Relaxed surfaces of Rh3Bi2S2 (C2/m)

Miller indices refer to the conventional cell with roughly a = 11.4 Å, b = 8.4 Å, c = 8.0 Å, beta = 132.7°. A slab's termination, or an adsorbate's site, needn't be the most stable one. Unless it was free, the lattice is the bulk crystal's, which may come from another functional.

A (001) slab (8 Bi, 12 Rh and 8 S atoms), relaxed in r2SCAN+rVV10:
28
Lattice="7.0232 0 0 -2.0563 6.7154 0 0 0 23.8926" pbc="T T F"
S 2.328 0.983 7.161
S 4.708 4.201 7.161
Bi 1.226 4.288 7.554
Bi 5.771 0.926 7.668
Rh -1.04 5.964 7.838
Rh 3.437 0.079 9.002
Rh 1.281 1.889 9.012
Rh 5.898 3.406 9.002
Rh 3.536 4.938 9.012
Rh 5.616 1.041 10.512
Bi 3.437 2.652 10.497
Bi -1.107 6.014 10.489
S 0.105 2.743 10.808
S 2.375 5.812 10.808
S 1.926 0.95 13.085
S 4.623 4.596 13.085
Bi 5.617 1.04 13.395
Rh 3.437 2.652 13.38
Bi 1.082 4.395 13.403
Rh 3.156 0.286 14.891
Rh 0.75 1.804 14.88
Rh 5.617 3.614 14.891
Rh 3.462 5.47 14.88
Rh 1.015 4.444 16.055
Bi 3.283 2.767 16.225
Bi -1.252 6.12 16.339
S -0.298 2.709 16.732
S 2.289 6.207 16.732
